Relaxed structures: NbB2 on AlAs(110)

The contact is strained to fit the semiconductor's face, in one or more orientations, and the learned potential PET-MAD chose the terminations. DFT then relaxed each cell, with the semiconductor's middle held.

A periodic cell with two interfaces (Al50As54B90Nb54), relaxed in r2SCAN:
248
Lattice="8.0275 5.6763 0 -8.0275 5.6763 0 2.6786 1.887 41.6523" pbc="T T T"
Al -2.007 2.838 0
Al 2.007 2.838 0
As -4.014 4.257 0
As 0 4.257 0
As 4.014 4.257 0
Al -2.007 8.514 0
Al 2.007 8.514 0
As 0 9.934 0
As 2.007 1.419 2.007
Al -4.014 5.676 2.007
Al 0 5.676 2.007
Al 4.014 5.676 2.007
Al 8.028 5.676 2.007
As -2.007 7.095 2.007
As 2.007 7.095 2.007
As 6.021 7.095 2.007
Al -2.007 2.838 4.014
Al 2.007 2.838 4.014
As -4.014 4.257 4.014
As 0 4.257 4.014
As 4.014 4.257 4.014
Al -2.007 8.514 4.014
Al 2.007 8.514 4.014
As 0 9.934 4.014
As 2.007 1.419 6.021
Al -4.014 5.676 6.021
Al 0 5.676 6.021
Al 4.014 5.676 6.021
Al 8.028 5.676 6.021
As -2.007 7.095 6.021
As 2.007 7.095 6.021
As 6.021 7.095 6.021
Al -2.07 2.84 8.032
Al 2.028 2.895 7.962
As -0.022 4.194 7.974
As 4.059 4.238 8.03
Al 2.012 8.479 8.045
As 0.015 9.931 8.03
As -4.053 4.268 8.052
Al -1.965 8.498 8.052
Al 7.997 5.825 9.926
As 1.99 1.551 9.961
Al 0.079 5.555 9.975
Al -4.08 5.756 10.009
As -1.941 6.966 10.011
As 2.072 6.982 9.995
As 5.942 7.13 10.045
Al 4.099 5.526 10.124
Al 1.437 8.252 12.007
As 0.148 10.262 11.954
Al 1.819 2.079 12.357
As 4.496 4.262 12.358
As 0.252 4.698 12.373
As -4.317 5.216 12.445
Al -1.442 7.244 12.389
As 5.539 8.075 12.438
Nb -0.326 2.48 14.089
Nb 2.4 4.324 14.124
Nb -2.098 4.909 14.073
Nb -3.862 7.495 14.086
Nb 3.317 8.756 14.09
Nb -1.229 9.423 14.069
Nb 1.481 11.24 14.07
Nb 5.047 6.18 14.158
Nb 0.624 6.78 14.157
B 1.93 2.11 14.905
B 7.274 5.911 14.937
B 2.845 6.525 14.941
B -1.623 7.16 14.887
B 1.053 9.035 14.913
B 4.604 3.982 15.019
B 0.142 4.613 15.01
B -4.312 5.275 14.998
B 5.506 8.415 14.978
B 1.052 3.359 15.832
B -3.421 4.004 15.838
B -0.757 5.887 15.818
B -5.199 6.537 15.824
B 6.392 7.151 15.845
B 1.95 7.788 15.823
B -2.527 8.389 15.83
B 0.152 10.302 15.807
B 3.709 5.252 15.859
Nb 0.599 1.165 16.753
Nb 3.261 3.033 16.783
Nb -1.194 3.679 16.793
Nb 5.954 4.936 16.793
Nb 1.501 5.569 16.799
Nb -2.959 6.211 16.771
Nb 4.16 7.464 16.791
Nb -0.296 8.098 16.752
Nb 2.376 9.992 16.775
B 1.044 3.363 17.669
B 3.713 5.255 17.677
B -0.75 5.889 17.662
B -5.203 6.52 17.666
B 6.401 7.151 17.669
B 1.937 7.784 17.664
B -2.528 8.401 17.669
B 4.612 9.672 17.669
B 0.15 10.297 17.656
B 1.934 2.101 18.568
B 4.611 3.989 18.565
B 0.152 4.626 18.563
B -4.305 5.262 18.561
B 7.295 5.888 18.562
B 2.826 6.519 18.57
B -1.63 7.15 18.566
B 5.498 8.41 18.567
B 1.037 9.04 18.557
Nb -0.293 2.415 19.481
Nb 2.381 4.301 19.487
Nb -2.086 4.935 19.483
Nb 5.058 6.2 19.48
Nb 0.595 6.834 19.476
Nb -3.864 7.463 19.48
Nb 3.274 8.727 19.479
Nb -1.186 9.357 19.477
Nb 1.486 11.245 19.473
B 1.933 2.1 20.374
B 4.61 3.994 20.377
B 0.152 4.628 20.373
B -4.308 5.254 20.372
B 7.285 5.884 20.372
B 2.826 6.518 20.375
B -1.632 7.146 20.372
B 5.5 8.407 20.373
B 1.044 9.039 20.372
B 1.045 3.363 21.274
B 3.72 5.255 21.276
B -0.742 5.884 21.27
B -5.201 6.515 21.273
B 6.395 7.145 21.272
B 1.933 7.777 21.273
B -2.523 8.412 21.272
B 4.61 9.669 21.273
B 0.149 10.301 21.272
Nb 3.268 3.045 22.169
Nb -1.183 3.676 22.169
Nb 5.948 4.938 22.169
Nb 1.488 5.572 22.168
Nb -2.97 6.197 22.159
Nb 8.626 6.835 22.164
Nb 4.164 7.461 22.173
Nb -0.294 8.088 22.168
Nb 2.385 9.984 22.166
B 1.047 3.366 23.081
B 3.715 5.256 23.089
B -0.741 5.879 23.08
B -5.199 6.516 23.085
B 6.399 7.152 23.086
B 1.945 7.781 23.085
B -2.525 8.411 23.078
B 4.611 9.667 23.076
B 0.149 10.302 23.077
B 1.928 2.1 23.983
B 4.612 3.997 23.982
B 0.151 4.617 23.977
B -4.307 5.251 23.978
B 7.291 5.889 23.977
B 2.827 6.512 23.99
B -1.637 7.147 23.97
B 5.501 8.408 23.981
B 1.048 9.039 23.976
Nb 2.382 4.311 24.893
Nb -2.089 4.922 24.865
Nb 5.054 6.206 24.871
Nb 0.601 6.826 24.854
Nb -3.849 7.459 24.851
Nb 7.749 8.099 24.874
Nb 3.277 8.729 24.894
Nb -1.189 9.354 24.855
Nb 1.483 11.247 24.851
B 1.922 2.1 25.826
B 4.628 4.003 25.824
B 0.152 4.604 25.813
B 7.284 5.893 25.808
B 2.828 6.516 25.839
B -1.64 7.141 25.786
B 5.508 8.427 25.823
B 1.043 9.042 25.802
B 3.731 10.924 25.815
B -0.745 5.871 26.627
B -5.205 6.501 26.636
B 6.395 7.165 26.649
B 3.729 5.248 26.734
B 1.923 7.798 26.71
B -2.51 8.412 26.706
B 4.608 9.676 26.744
B 0.154 10.304 26.666
B 1.055 3.371 26.755
Nb 3.299 2.993 27.491
Nb -2.946 6.212 27.523
Nb -0.306 8.07 27.485
Nb -1.178 3.704 27.56
Nb 5.995 4.969 27.558
Nb 1.446 5.635 27.582
Nb 8.612 6.796 27.575
Nb 4.159 7.453 27.574
Nb 2.35 10.043 27.556
As 6.391 7.103 29.201
As 0.192 9.961 29.206
Al 1.23 3.457 29.26
As -0.848 6.154 29.29
As -5.092 6.588 29.275
Al 4.493 9.648 29.289
Al 4.109 4.459 29.641
As 2.83 6.478 29.693
Al -1.248 7.416 31.525
As 0.737 3.177 31.639
Al 6.626 7.643 31.639
As 0.595 9.022 31.604
Al -5.269 7.444 31.674
Al 2.649 7.713 31.723
As -3.275 8.873 31.655
As 4.668 9.116 31.686
Al 0.712 4.708 33.599
Al 4.691 4.691 33.608
As -1.291 6.127 33.619
As 2.692 6.142 33.621
As 6.654 6.156 33.599
Al 0.61 10.405 33.619
Al 4.706 10.457 33.687
As 2.657 11.759 33.676
Al 2.679 1.887 35.632
As 0.672 3.306 35.632
As 4.685 3.306 35.632
Al -1.335 7.563 35.632
Al 2.679 7.563 35.632
Al 6.692 7.563 35.632
As 0.672 8.982 35.632
As 4.685 8.982 35.632
Al 0.672 4.725 37.639
Al 4.685 4.725 37.639
As -1.335 6.144 37.639
As 2.679 6.144 37.639
As 6.692 6.144 37.639
Al 0.672 10.401 37.639
Al 4.685 10.401 37.639
As 2.679 11.821 37.639
Al 2.679 1.887 39.645
As 0.672 3.306 39.645
As 4.685 3.306 39.645
Al -1.335 7.563 39.645
Al 2.679 7.563 39.645
Al 6.692 7.563 39.645
As 0.672 8.982 39.645
As 4.685 8.982 39.645

A periodic cell with two interfaces (Al56As58B88Nb55), relaxed in r2SCAN:
257
Lattice="8.0275 0 0 0 11.3526 0 -0.1947 -0.7884 44.037" pbc="T T T"
Al 2.007 2.838 0
Al 6.021 2.838 0
As 0 4.257 0
As 4.014 4.257 0
Al 2.007 8.514 0
Al 6.021 8.514 0
As 0 9.934 0
As 4.014 9.934 0
Al 0 0 2.007
Al 4.014 0 2.007
As 2.007 1.419 2.007
As 6.021 1.419 2.007
Al 0 5.676 2.007
Al 4.014 5.676 2.007
As 2.007 7.095 2.007
As 6.021 7.095 2.007
Al 2.007 2.838 4.014
Al 6.021 2.838 4.014
As 0 4.257 4.014
As 4.014 4.257 4.014
Al 2.007 8.514 4.014
Al 6.021 8.514 4.014
As 0 9.934 4.014
As 4.014 9.934 4.014
Al 0 0 6.021
Al 4.014 0 6.021
As 2.007 1.419 6.021
As 6.021 1.419 6.021
Al 0 5.676 6.021
Al 4.014 5.676 6.021
As 2.007 7.095 6.021
As 6.021 7.095 6.021
Al 2.032 2.875 7.948
Al 6.01 2.918 7.931
As 0.016 4.209 7.938
As 3.994 4.29 8.023
Al 1.976 8.489 8.072
Al 6.003 8.489 8.073
As -0.015 9.925 8.086
As 4.003 9.927 8.122
As 2.054 1.523 9.933
As 6.134 1.561 9.896
Al 0.066 0.109 10.023
Al 4.114 0.2 10.005
Al 7.961 5.465 9.998
As 5.97 6.877 9.964
As 1.838 6.981 10.026
Al 3.876 5.577 10.125
Al 6.01 2.275 12.226
Al 2.036 2.403 12.211
As 3.875 4.271 12.29
As -0.01 4.508 12.341
Al 6.312 7.315 12.309
Al 1.302 7.718 12.315
As 0.183 10.949 12.431
As 4.371 0.215 12.467
As 3.873 8.55 12.496
Nb 4.114 2.185 14.337
Nb 1.93 4.248 14.323
Nb 6.305 0.133 14.364
Nb 1.172 1.075 14.431
Nb 7.791 6.293 14.356
Nb 0.432 9.384 14.449
Nb 7.068 3.25 14.463
Nb 4.839 5.267 14.477
Nb 3.415 10.377 14.484
Nb 2.682 7.358 14.554
Nb 5.522 8.347 14.57
B -0.027 -0.242 16.023
B 4.595 0.462 16.002
B 2.901 0.822 15.987
B 7.515 1.478 15.983
B 5.814 1.832 15.971
B 2.418 2.527 15.965
B 0.727 2.871 15.981
B 5.329 3.543 15.981
B 3.633 3.894 16.001
B 0.235 4.583 16.017
B 6.572 4.94 16.008
B 3.136 5.582 16.013
B 1.439 5.937 15.999
B 6.085 6.639 16.032
B 0.939 7.651 16.034
B 7.29 8.011 16.03
B 2.148 9.041 16.047
B 6.787 9.747 16.007
B 5.095 10.118 16.032
B 1.667 10.755 16.012
B 4.377 6.979 16.064
B 3.856 8.696 16.099
Nb 6.3 0.11 17.693
Nb 1.198 1.15 17.687
Nb 4.115 2.18 17.691
Nb 7.029 3.19 17.702
Nb 1.925 4.228 17.703
Nb 4.856 5.267 17.716
Nb 7.769 6.292 17.735
Nb 2.653 7.32 17.721
Nb 5.584 8.375 17.719
Nb 0.461 9.391 17.725
Nb 3.383 10.435 17.704
B 4.599 0.455 19.346
B 2.897 0.802 19.345
B 7.524 1.485 19.345
B 5.819 1.832 19.343
B 2.414 2.512 19.34
B 5.333 3.542 19.347
B 1.681 10.773 19.342
B -0.019 -0.231 19.352
B 0.709 2.858 19.352
B 3.63 3.891 19.351
B 0.226 4.574 19.354
B 6.55 4.92 19.356
B 3.147 5.606 19.353
B 1.442 5.951 19.357
B 6.061 6.638 19.358
B 4.36 6.986 19.355
B 0.955 7.673 19.364
B 7.28 8.021 19.367
B 3.873 8.706 19.362
B 2.171 9.053 19.352
B 6.789 9.742 19.353
B 5.086 10.09 19.353
Nb 6.306 0.111 21.014
Nb 1.195 1.138 21.02
Nb 4.117 2.176 21.021
Nb 7.037 3.206 21.014
Nb 1.927 4.235 21.017
Nb 4.848 5.267 21.023
Nb 7.759 6.289 21.021
Nb 2.664 7.332 21.029
Nb 5.569 8.364 21.022
Nb 0.473 9.397 21.011
Nb 3.382 10.429 21.016
B -0.018 -0.233 22.681
B 4.6 0.453 22.681
B 2.897 0.802 22.681
B 7.52 1.486 22.689
B 5.819 1.834 22.682
B 2.414 2.52 22.692
B 0.711 2.867 22.692
B 5.335 3.549 22.694
B 3.629 3.894 22.694
B 0.224 4.576 22.7
B 6.548 4.922 22.692
B 3.144 5.606 22.694
B 1.443 5.954 22.69
B 6.065 6.637 22.683
B 4.36 6.983 22.684
B 0.956 7.669 22.685
B 7.281 8.017 22.683
B 3.871 8.702 22.686
B 2.169 9.05 22.68
B 6.791 9.738 22.673
B 5.089 10.087 22.674
B 1.683 10.772 22.677
Nb 6.303 0.112 24.313
Nb 1.195 1.15 24.328
Nb 4.114 2.175 24.34
Nb 7.038 3.215 24.343
Nb 1.927 4.24 24.345
Nb 4.843 5.26 24.341
Nb 7.768 6.297 24.344
Nb 2.664 7.328 24.327
Nb 5.579 8.352 24.311
Nb 0.46 9.381 24.319
Nb 3.39 10.437 24.314
B 1.666 10.762 25.941
B -0.041 -0.247 25.99
B 4.596 0.457 26.03
B 2.906 0.828 26.005
B 7.506 1.467 26.027
B 5.811 1.82 26.014
B 2.406 2.524 26.036
B 1.441 5.957 26.041
B 6.075 6.648 26.019
B 4.38 7.004 26.031
B 0.945 7.645 26.03
B 7.276 8.001 26.044
B 3.893 8.702 26.008
B 2.185 9.045 25.975
B 6.775 9.716 26.001
B 5.099 10.075 26.008
B 0.713 2.883 26.051
B 5.326 3.541 26.051
B 3.625 3.895 26.064
B 0.229 4.589 26.073
B 6.565 4.933 26.055
B 3.139 5.607 26.057
Nb 0.491 9.426 27.483
Nb 3.33 10.412 27.47
Nb 6.273 0.097 27.591
Nb 1.226 1.089 27.555
Nb 7.009 3.139 27.603
Nb 4.877 5.311 27.571
Nb 2.645 7.33 27.564
Nb 4.117 2.2 27.675
Nb 1.925 4.245 27.697
Nb 7.763 6.306 27.721
Nb 5.595 8.355 27.681
As 1.679 10.612 29.546
As 6.029 1.656 29.605
As 2.18 2.28 29.569
As 1.685 6.321 29.75
As 5.829 6.567 29.694
Al 4.085 9.33 29.724
Al 7.125 9.741 29.718
Al 3.812 4.363 29.817
Al 7.869 4.46 29.827
Al 1.673 7.586 31.936
Al 5.893 2.191 31.999
Al 1.913 2.29 32.02
As 7.667 8.998 32.002
As 7.877 3.605 32.118
Al 5.765 7.478 32.062
As 3.769 8.885 32.07
As 3.936 3.646 32.15
As 1.802 0.612 33.851
As 5.805 0.617 33.9
Al 3.802 10.534 33.915
Al 7.798 10.544 33.913
Al 7.851 4.903 34.149
As 1.785 6.329 34.055
Al 3.811 4.961 34.153
As 5.844 6.263 34.152
Al 1.805 1.978 35.958
Al 5.808 2.008 35.973
As 3.793 3.42 36.041
Al 1.809 7.769 36.026
Al 5.836 7.787 36.044
As 3.817 9.187 35.988
As 7.842 9.199 35.988
As 7.832 3.398 36.054
As 1.812 0.631 38.016
As 5.826 0.631 38.016
Al 3.819 4.888 38.016
Al 7.833 4.888 38.016
As 1.812 6.307 38.016
As 5.826 6.307 38.016
Al 3.819 10.564 38.016
Al 7.833 10.564 38.016
Al 1.812 2.05 40.023
Al 5.826 2.05 40.023
As 3.819 3.469 40.023
As 7.833 3.469 40.023
Al 1.812 7.726 40.023
Al 5.826 7.726 40.023
As 3.819 9.145 40.023
As 7.833 9.145 40.023
As 1.812 0.631 42.03
As 5.826 0.631 42.03
Al 3.819 4.888 42.03
Al 7.833 4.888 42.03
As 1.812 6.307 42.03
As 5.826 6.307 42.03
Al 3.819 10.564 42.03
Al 7.833 10.564 42.03
